Relaxed structures: Rb5Sr2Bi3

Films of Rb5Sr2Bi3 with (100) faces were cut to different thicknesses. Each has the bulk's composition, and bare surfaces. Indices refer to the conventional cell of the ordered crystal (I4/mmm). The in-plane lattice was held at the bulk's, and all atoms relaxed.

Rb5Sr2Bi3 (I4/mmm), relaxed in PBEsol (Quantum ESPRESSO):
{"group": "I4/mmm", "cell": {"a": 5.86, "c": 26.888}, "sites": [["Bi", "2a", 0, 0, 0], ["Bi", "4e", 0, 0, 0.3144], ["Rb", "2b", 0, 0, 0.5], ["Rb", "8g", 0, 0.5, 0.096], ["Sr", "4d", 0, 0.5, 0.25]]}

The (100) surface of Rb5Sr2Bi3 (I4/mmm), 5.9 Å film, relaxed in PBEsol (Quantum ESPRESSO):
20
Lattice="26.8875 0 0 0 5.8601 0 0 0 15.9313" pbc="T T F"
Rb 0 2.93 3.458
Rb 3.56 0 4.572
Rb 23.327 0 4.572
Bi 0 0 5.628
Bi 5.507 2.93 6.082
Bi 21.381 2.93 6.082
Sr 6.944 0 6.693
Sr 19.944 0 6.693
Rb 1.999 2.93 7.206
Rb 24.888 2.93 7.206
Rb 11.445 0 8.725
Rb 15.443 0 8.725
Sr 6.5 2.93 9.238
Sr 20.388 2.93 9.238
Bi 7.937 0 9.849
Bi 18.951 0 9.849
Bi 13.444 2.93 10.303
Rb 9.883 2.93 11.359
Rb 17.004 2.93 11.359
Rb 13.444 0 12.473

The (100) surface of Rb5Sr2Bi3 (I4/mmm), 8.8 Å film, relaxed in PBEsol (Quantum ESPRESSO):
30
Lattice="26.8875 0 0 0 5.8601 0 0 0 18.8625" pbc="T T F"
Rb 11.352 0 5.906
Rb 15.536 0 5.906
Rb 2.891 0 6.07
Rb 23.997 0 6.07
Bi 5.125 2.93 6.49
Bi 21.762 2.93 6.49
Sr 6.718 0 6.709
Sr 20.17 0 6.709
Bi 13.444 2.93 6.793
Rb 0 2.93 7.132
Bi 0 0 9.431
Bi 8.575 0 9.431
Rb 13.444 0 9.431
Bi 18.312 0 9.431
Rb 2.968 2.93 9.431
Sr 6.879 2.93 9.431
Rb 10.863 2.93 9.431
Rb 16.024 2.93 9.431
Sr 20.009 2.93 9.431
Rb 23.919 2.93 9.431
Rb 0 2.93 11.731
Bi 13.444 2.93 12.07
Sr 6.718 0 12.154
Sr 20.17 0 12.154
Bi 5.125 2.93 12.373
Bi 21.762 2.93 12.373
Rb 2.891 0 12.792
Rb 23.997 0 12.792
Rb 11.352 0 12.956
Rb 15.536 0 12.956

The (100) surface of Rb5Sr2Bi3 (I4/mmm), 11.7 Å film, relaxed in PBEsol (Quantum ESPRESSO):
40
Lattice="26.8875 0 0 0 5.8601 0 0 0 21.7938" pbc="T T F"
Rb 2.947 0 5.994
Rb 23.941 0 5.994
Rb 11.32 0 6.347
Rb 15.568 0 6.347
Rb 0 2.93 6.337
Bi 5.206 2.93 6.478
Bi 21.682 2.93 6.478
Sr 6.749 0 6.733
Sr 20.138 0 6.733
Bi 13.444 2.93 7.289
Bi 0 0 8.58
Rb 2.646 2.93 9.137
Rb 24.241 2.93 9.137
Bi 8.554 0 9.49
Bi 18.333 0 9.49
Sr 6.776 2.93 9.473
Sr 20.112 2.93 9.473
Rb 13.444 0 9.744
Rb 10.81 2.93 9.779
Rb 16.078 2.93 9.779
Rb 2.634 0 12.015
Rb 24.254 0 12.015
Rb 0 2.93 12.05
Sr 6.668 0 12.32
Sr 20.22 0 12.32
Bi 4.89 2.93 12.304
Bi 21.998 2.93 12.304
Rb 10.797 0 12.657
Rb 16.09 0 12.657
Bi 13.444 2.93 13.214
Bi 0 0 14.504
Sr 6.694 2.93 15.061
Sr 20.193 2.93 15.061
Bi 8.238 0 15.316
Bi 18.649 0 15.316
Rb 2.124 2.93 15.447
Rb 24.763 2.93 15.447
Rb 13.444 0 15.456
Rb 10.497 2.93 15.799
Rb 16.391 2.93 15.799
